Relaxed structures: P63/m Nb3S4(10-10) on P63/mmc Ru(0001)

3 cells of Nb3S4(10-10) on 15 of Ru(0001), with [1-210] along [7-5-20]; the film is strained by +2.1% and −4.8% in the plane and +1.8% along its normal. The learned potential PET-MAD placed the film on the substrate, for up to three pairs of terminations. DFT then relaxed up to 6 Å on each side of the interface, with the rest of the substrate held and the rest of the film rigid, and the same atoms of each slab alone.

The interface (36 Nb, 90 Ru and 48 S atoms), relaxed in r2SCAN+rVV10:
174
Lattice="-2.6992 9.3502 0 -9.4471 -2.3375 0 0 0 43.2" pbc="T T F"
Ru -9.446 -0.78 7.577
Ru -6.747 -0.78 7.577
Ru -4.048 -0.78 7.577
Ru -8.097 1.557 7.577
Ru -5.397 1.557 7.577
Ru -2.698 1.557 7.577
Ru -9.446 3.895 7.577
Ru -6.747 3.895 7.577
Ru -4.048 3.895 7.577
Ru -1.349 3.895 7.577
Ru -10.796 6.232 7.577
Ru -8.097 6.232 7.577
Ru -5.397 6.232 7.577
Ru -2.698 6.232 7.577
Ru -4.048 8.57 7.577
Ru -8.097 -1.558 9.629
Ru -9.447 0.78 9.629
Ru -6.748 0.78 9.629
Ru -4.049 0.779 9.629
Ru -1.349 0.78 9.629
Ru -10.796 3.117 9.629
Ru -8.097 3.117 9.629
Ru -5.398 3.117 9.629
Ru -2.699 3.117 9.629
Ru -9.447 5.455 9.629
Ru -6.748 5.455 9.629
Ru -4.049 5.455 9.629
Ru -8.097 7.792 9.629
Ru -5.398 7.792 9.629
Ru -2.699 7.792 9.629
Ru -9.448 -0.78 11.78
Ru -6.749 -0.78 11.78
Ru -4.049 -0.78 11.78
Ru -8.098 1.557 11.78
Ru -5.399 1.557 11.78
Ru -2.7 1.557 11.78
Ru -9.448 3.895 11.78
Ru -6.749 3.895 11.78
Ru -4.049 3.895 11.78
Ru -1.35 3.895 11.78
Ru -10.797 6.232 11.78
Ru -8.098 6.232 11.78
Ru -5.399 6.232 11.78
Ru -2.7 6.232 11.78
Ru -4.049 8.57 11.78
Ru -8.086 -1.551 13.921
Ru -9.434 0.765 13.928
Ru -6.737 0.762 13.937
Ru -4.042 0.762 13.935
Ru -1.344 0.776 13.922
Ru -10.788 3.106 13.914
Ru -8.083 3.1 13.909
Ru -5.386 3.107 13.917
Ru -2.696 3.102 13.918
Ru -4.044 5.445 13.919
Ru -9.434 5.451 13.92
Ru -6.74 5.45 13.929
Ru -8.092 7.792 13.927
Ru -5.399 7.791 13.925
Ru -2.7 7.795 13.919
Ru -9.425 3.884 15.992
Ru -6.746 3.88 16.026
Ru -4.05 3.892 16.033
Ru -1.362 3.881 16.016
Ru -8.085 6.244 16.037
Ru -5.378 6.244 16.048
Ru -2.687 6.242 16.008
Ru -10.79 6.258 15.996
Ru -4.084 8.588 16.029
Ru -9.456 -0.788 16.076
Ru -6.751 -0.787 16.093
Ru -4.076 -0.786 16.079
Ru -2.706 1.548 16.087
Ru -8.095 1.553 16.053
Ru -5.394 1.555 16.083
Ru -8.121 -1.54 18.122
Ru -9.465 0.809 18.086
Ru -6.761 0.815 18.105
Ru -4.067 0.796 18.119
Ru -1.333 0.788 18.115
Ru -10.737 3.091 18.076
Ru -8.079 3.124 18.095
Ru -2.713 3.132 18.101
Ru -5.388 3.153 18.113
Ru -9.5 5.377 18.061
Ru -6.717 5.409 18.113
Ru -3.977 5.435 18.123
Ru -2.675 7.843 18.064
Ru -8.148 7.771 18.207
Ru -5.437 7.828 18.166
Nb -1.95 6.58 20.247
Nb -8.211 5.376 20.298
Nb -5.103 5.979 20.3
S -11.937 6.711 20.334
S -5.62 8.377 20.541
S -8.774 7.733 20.593
S -9.533 3.895 21.75
S -6.426 4.614 21.787
S -3.288 5.37 21.826
Nb -10.196 6.32 22.094
Nb -3.817 7.834 22.129
Nb -6.985 7.082 22.175
S -8.085 -0.967 23.572
S -4.924 -0.187 23.587
S -1.771 0.58 23.573
S -11.533 5.244 23.986
S -8.418 6.033 23.991
S -5.237 6.803 24.002
S -10.557 1.591 24.146
S -7.41 2.368 24.151
S -4.265 3.145 24.156
Nb -9.428 3.73 24.367
Nb -6.288 4.51 24.365
Nb -3.134 5.283 24.377
Nb -9.829 -0.67 25.271
Nb -6.684 0.109 25.27
Nb -3.523 0.888 25.273
Nb -10.331 6.878 25.527
Nb -7.184 7.655 25.534
Nb -4.029 8.434 25.531
Nb -10.729 2.463 26.488
Nb -7.581 3.243 26.488
Nb -4.432 4.022 26.488
S -9.614 4.609 26.684
S -6.465 5.388 26.684
S -3.316 6.167 26.684
S -8.607 0.962 26.827
S -5.458 1.742 26.827
S -2.309 2.521 26.827
S -9.39 -2.179 27.218
S -6.241 -1.4 27.218
S -3.092 -0.621 27.218
Nb -10.004 -0.089 28.698
Nb -6.855 0.69 28.698
Nb -3.706 1.469 28.698
S -10.632 2.291 29.125
S -7.483 3.07 29.125
S -4.334 3.849 29.125
S -8.15 -0.766 30.16
S -5.002 0.014 30.16
S -1.853 0.793 30.16
Nb -8.778 1.617 30.589
Nb -5.628 2.396 30.589
Nb -2.479 3.175 30.589
S -9.401 3.643 32.152
S -6.252 4.422 32.152
S -3.103 5.201 32.152
S -10.153 0.492 32.451
S -7.004 1.271 32.451
S -3.855 2.05 32.451
S -11.859 6.148 32.479
S -8.71 6.928 32.479
S -5.561 7.707 32.479
Nb -8.04 -1.021 32.71
Nb -4.891 -0.241 32.71
Nb -1.742 0.538 32.71
Nb -11.157 3.945 33.853
Nb -8.008 4.724 33.853
Nb -4.859 5.504 33.853
Nb -8.927 2.079 34.005
Nb -5.778 2.858 34.005
Nb -2.629 3.637 34.005
Nb -12.015 6.95 34.739
Nb -8.866 7.729 34.739
Nb -5.717 8.508 34.739
S -8.185 -0.279 35.125
S -5.036 0.5 35.125
S -1.887 1.279 35.125
S -9.969 5.595 35.409
S -6.819 6.374 35.409
S -3.671 7.153 35.409
S -10.67 2.351 35.663
S -7.521 3.13 35.663
S -4.372 3.91 35.663

The strained slab of P63/m Nb3S4(10-10) alone (36 Nb and 48 S atoms), relaxed in r2SCAN+rVV10:
84
Lattice="-2.6992 9.3502 0 -9.4471 -2.3375 0 0 0 28.8" pbc="T T F"
Nb -11.391 4.627 6.744
Nb -8.242 5.406 6.744
Nb -5.093 6.185 6.744
S -11.979 6.915 6.938
S -8.83 7.694 6.938
S -5.681 8.474 6.938
S -9.514 3.823 8.061
S -6.365 4.602 8.061
S -3.216 5.381 8.061
Nb -10.146 6.257 8.449
Nb -6.996 7.036 8.449
Nb -3.847 7.816 8.449
S -8.069 -1.015 9.98
S -4.92 -0.236 9.98
S -1.771 0.543 9.98
S -11.533 5.196 10.383
S -8.384 5.975 10.383
S -5.235 6.754 10.383
S -10.552 1.557 10.522
S -7.403 2.336 10.522
S -4.254 3.115 10.522
Nb -9.423 3.694 10.76
Nb -6.274 4.473 10.76
Nb -3.125 5.252 10.76
Nb -9.823 -0.713 11.66
Nb -6.674 0.066 11.66
Nb -3.525 0.845 11.66
Nb -10.322 6.827 11.928
Nb -7.173 7.607 11.928
Nb -4.024 8.386 11.928
Nb -10.722 2.422 12.873
Nb -7.573 3.201 12.873
Nb -4.424 3.981 12.873
S -9.607 4.567 13.069
S -6.458 5.346 13.069
S -3.309 6.126 13.069
S -8.6 0.921 13.212
S -5.451 1.7 13.212
S -2.302 2.48 13.212
S -9.383 -2.221 13.602
S -6.234 -1.442 13.602
S -3.085 -0.662 13.602
Nb -9.997 -0.13 15.083
Nb -6.848 0.649 15.083
Nb -3.699 1.428 15.083
S -10.624 2.25 15.509
S -7.475 3.029 15.509
S -4.326 3.808 15.509
S -8.143 -0.807 16.544
S -4.994 -0.028 16.544
S -1.845 0.751 16.544
Nb -8.77 1.575 16.973
Nb -5.621 2.354 16.973
Nb -2.472 3.134 16.973
S -9.394 3.601 18.537
S -6.245 4.38 18.537
S -3.096 5.16 18.537
S -10.146 0.451 18.836
S -6.997 1.23 18.836
S -3.848 2.009 18.836
S -11.851 6.107 18.864
S -8.702 6.886 18.864
S -5.553 7.665 18.864
Nb -8.032 -1.062 19.095
Nb -4.883 -0.283 19.095
Nb -1.734 0.496 19.095
Nb -11.15 3.904 20.237
Nb -8.001 4.683 20.237
Nb -4.852 5.462 20.237
Nb -8.92 2.038 20.39
Nb -5.771 2.817 20.39
Nb -2.621 3.596 20.39
Nb -12.008 6.909 21.124
Nb -8.858 7.688 21.124
Nb -5.709 8.467 21.124
S -8.178 -0.321 21.509
S -5.029 0.458 21.509
S -1.88 1.238 21.509
S -9.961 5.554 21.793
S -6.812 6.333 21.793
S -3.663 7.112 21.793
S -10.663 2.31 22.048
S -7.513 3.089 22.048
S -4.364 3.868 22.048

The interface (36 Nb, 90 Ru and 48 S atoms), relaxed in r2SCAN+rVV10:
174
Lattice="-2.6992 9.3502 0 -9.4471 -2.3375 0 0 0 40.96" pbc="T T F"
Ru -9.446 -0.78 6.629
Ru -6.747 -0.78 6.629
Ru -4.048 -0.78 6.629
Ru -8.097 1.557 6.629
Ru -5.397 1.557 6.629
Ru -2.698 1.557 6.629
Ru -9.446 3.895 6.629
Ru -6.747 3.895 6.629
Ru -4.048 3.895 6.629
Ru -1.349 3.895 6.629
Ru -10.796 6.232 6.629
Ru -8.097 6.232 6.629
Ru -5.397 6.232 6.629
Ru -2.698 6.232 6.629
Ru -4.048 8.57 6.629
Ru -8.097 -1.558 8.681
Ru -9.447 0.78 8.681
Ru -6.748 0.78 8.681
Ru -4.049 0.779 8.681
Ru -1.349 0.78 8.681
Ru -10.796 3.117 8.681
Ru -8.097 3.117 8.681
Ru -5.398 3.117 8.681
Ru -2.699 3.117 8.681
Ru -9.447 5.455 8.681
Ru -6.748 5.455 8.681
Ru -4.049 5.455 8.681
Ru -8.097 7.792 8.681
Ru -5.398 7.792 8.681
Ru -2.699 7.792 8.681
Ru -9.448 -0.78 10.832
Ru -6.749 -0.78 10.832
Ru -4.049 -0.78 10.832
Ru -8.098 1.557 10.832
Ru -5.399 1.557 10.832
Ru -2.7 1.557 10.832
Ru -9.448 3.895 10.832
Ru -6.749 3.895 10.832
Ru -4.049 3.895 10.832
Ru -1.35 3.895 10.832
Ru -10.797 6.232 10.832
Ru -8.098 6.232 10.832
Ru -5.399 6.232 10.832
Ru -2.7 6.232 10.832
Ru -4.049 8.57 10.832
Ru -8.098 -1.563 12.976
Ru -9.45 0.773 13.014
Ru -6.752 0.771 12.975
Ru -4.038 0.779 12.968
Ru -1.347 0.773 12.968
Ru -10.803 3.105 12.984
Ru -8.095 3.108 12.971
Ru -5.39 3.109 12.968
Ru -2.691 3.11 12.973
Ru -9.442 5.447 12.968
Ru -4.035 5.448 12.979
Ru -6.748 5.45 12.955
Ru -8.103 7.791 12.965
Ru -5.385 7.786 12.974
Ru -2.697 7.778 12.972
Ru -9.453 -0.784 15.13
Ru -6.78 -0.783 15.12
Ru -4.064 -0.784 15.055
Ru -8.117 1.549 15.137
Ru -5.422 1.553 15.062
Ru -2.678 1.568 15.11
Ru -9.452 3.879 15.095
Ru -6.751 3.902 15.05
Ru -4.042 3.892 15.122
Ru -10.799 6.212 15.092
Ru -8.1 6.236 15.064
Ru -5.401 6.217 15.089
Ru -2.711 6.247 15.128
Ru -4.031 8.588 15.106
Ru -1.36 3.902 15.153
Ru -4.028 0.757 17.083
Ru -8.12 3.113 17.122
Ru -5.394 3.106 17.108
Ru -6.805 5.421 17.118
Ru -9.436 5.476 17.117
Ru -8.113 7.815 17.148
Ru -5.417 7.75 17.084
Ru -8.084 -1.548 17.201
Ru -6.767 0.796 17.185
Ru -1.343 0.762 17.161
Ru -2.702 3.107 17.18
Ru -10.79 3.159 17.221
Ru -4.079 5.435 17.189
Ru -2.684 7.81 17.181
Ru -9.46 0.813 17.387
S -4.404 3.884 19.107
S -3.588 0.778 19.313
S -7.733 4.841 19.292
S -5.33 7.088 19.267
S -0.177 -0.007 19.444
S -6.764 1.695 19.38
S -5.82 -1.411 19.45
S -1.88 6.173 19.541
S -1.007 3.036 19.566
Nb -9.062 2.694 19.744
Nb -10.072 6.024 19.737
Nb -8.155 -0.324 19.767
Nb -3.268 2.569 20.843
Nb -4.156 5.648 20.791
Nb -2.393 -0.557 20.917
Nb -5.998 3.568 20.977
Nb -6.939 6.649 21.031
Nb -5.142 0.409 21.096
Nb -8.758 -2.113 21.934
Nb -10.514 4.113 21.925
Nb -9.612 1.006 21.959
S -8.304 3.063 22.092
S -9.242 6.168 22.089
S -7.43 -0.079 22.163
S -1.593 1.319 22.336
S -2.475 4.428 22.318
S -3.393 7.52 22.316
S -4.87 2.205 22.707
S -5.736 5.284 22.68
S -3.989 -0.969 22.758
Nb -1.806 -0.433 24.167
Nb -2.706 2.683 24.167
Nb -3.606 5.8 24.167
S -8.878 -2.124 24.593
S -9.778 0.993 24.593
S -10.678 4.11 24.593
S -3.319 0.834 25.628
S -4.219 3.951 25.628
S -5.118 7.067 25.628
Nb -0.942 1.482 26.057
Nb -1.842 4.599 26.057
Nb -2.742 7.716 26.057
S -8.266 -0.347 27.536
S -9.166 2.77 27.536
S -10.065 5.887 27.536
S -1.146 -0.254 27.926
S -2.046 2.862 27.926
S -2.946 5.979 27.926
S -5.712 1.915 28.071
S -6.612 5.032 28.071
S -7.511 8.149 28.071
Nb -3.512 0.837 28.265
Nb -4.411 3.954 28.265
Nb -5.311 7.071 28.265
Nb -7.117 -1.714 29.215
Nb -8.017 1.402 29.215
Nb -8.916 4.519 29.215
Nb -9.792 -0.72 29.468
Nb -10.691 2.397 29.468
Nb -11.591 5.514 29.468
Nb -3.954 -0.923 30.398
Nb -4.853 2.193 30.398
Nb -5.753 5.31 30.398
S -2.655 1.127 30.59
S -3.554 4.244 30.59
S -4.454 7.361 30.59
S -6.314 0.151 30.747
S -7.214 3.267 30.747
S -8.114 6.384 30.747
S -8.646 -2.086 31.153
S -9.545 1.031 31.153
S -10.445 4.148 31.153
Nb -6.514 -1.577 32.64
Nb -7.414 1.539 32.64
Nb -8.314 4.656 32.64
S -4.106 -0.909 33.02
S -5.005 2.208 33.02
S -5.905 5.325 33.02
S -7.986 -0.315 34.163
S -8.886 2.802 34.163
S -9.786 5.918 34.163
Nb -5.733 0.321 34.388
Nb -6.633 3.437 34.388
Nb -7.532 6.554 34.388

The strained slab of P63/m Nb3S4(10-10) alone (36 Nb and 48 S atoms), relaxed in r2SCAN+rVV10:
84
Lattice="-2.6992 9.3502 0 -9.4471 -2.3375 0 0 0 28.8" pbc="T T F"
S -3.471 0.787 6.738
S -4.371 3.903 6.738
S -5.27 7.02 6.738
S -5.872 -1.441 6.987
S -6.772 1.676 6.987
S -7.672 4.793 6.987
S -10.243 0.737 7.247
S -11.143 3.854 7.247
S -12.043 6.97 7.247
Nb -8.07 -0.337 7.657
Nb -8.97 2.78 7.657
Nb -9.87 5.896 7.657
Nb -3.173 2.545 8.408
Nb -4.072 5.662 8.408
Nb -4.972 8.779 8.408
Nb -5.079 0.398 8.545
Nb -5.978 3.514 8.545
Nb -6.878 6.631 8.545
Nb -8.611 -2.128 9.67
Nb -9.511 0.988 9.67
Nb -10.411 4.105 9.67
S -7.305 -0.071 9.966
S -1.534 1.283 9.959
S -8.204 3.045 9.966
S -2.434 4.4 9.959
S -9.104 6.162 9.966
S -3.334 7.516 9.959
S -3.866 -0.953 10.243
S -4.766 2.163 10.243
S -5.666 5.28 10.243
Nb -2.726 2.641 11.828
Nb -3.626 5.758 11.828
Nb -4.526 8.875 11.828
S -8.899 -2.166 12.255
S -9.798 0.951 12.255
S -10.698 4.067 12.255
S -3.339 0.792 13.29
S -4.239 3.909 13.29
S -5.139 7.025 13.29
Nb -0.963 1.44 13.719
Nb -1.863 4.557 13.719
Nb -2.762 7.673 13.719
S -8.286 -0.389 15.198
S -9.186 2.728 15.198
S -10.086 5.845 15.198
S -2.067 2.82 15.587
S -2.966 5.937 15.587
S -3.866 9.054 15.587
S -5.732 1.873 15.733
S -6.632 4.99 15.733
S -7.532 8.107 15.733
Nb -3.532 0.795 15.926
Nb -4.432 3.912 15.926
Nb -5.332 7.028 15.926
Nb -7.137 -1.756 16.876
Nb -8.037 1.36 16.876
Nb -8.937 4.477 16.876
Nb -9.812 -0.762 17.13
Nb -10.712 2.355 17.13
Nb -11.611 5.472 17.13
Nb -3.974 -0.966 18.059
Nb -4.874 2.151 18.059
Nb -5.774 5.268 18.059
S -2.675 1.085 18.251
S -3.575 4.202 18.251
S -4.474 7.318 18.251
S -6.335 0.109 18.408
S -7.234 3.225 18.408
S -8.134 6.342 18.408
S -8.666 -2.128 18.815
S -9.566 0.989 18.815
S -10.465 4.106 18.815
Nb -7.434 1.497 20.302
Nb -8.334 4.614 20.302
Nb -9.234 7.731 20.302
S -4.126 -0.951 20.682
S -5.026 2.166 20.682
S -5.925 5.283 20.682
S -8.007 -0.357 21.824
S -8.907 2.759 21.824
S -9.806 5.876 21.824
Nb -5.753 0.279 22.049
Nb -6.653 3.395 22.049
Nb -7.553 6.512 22.049
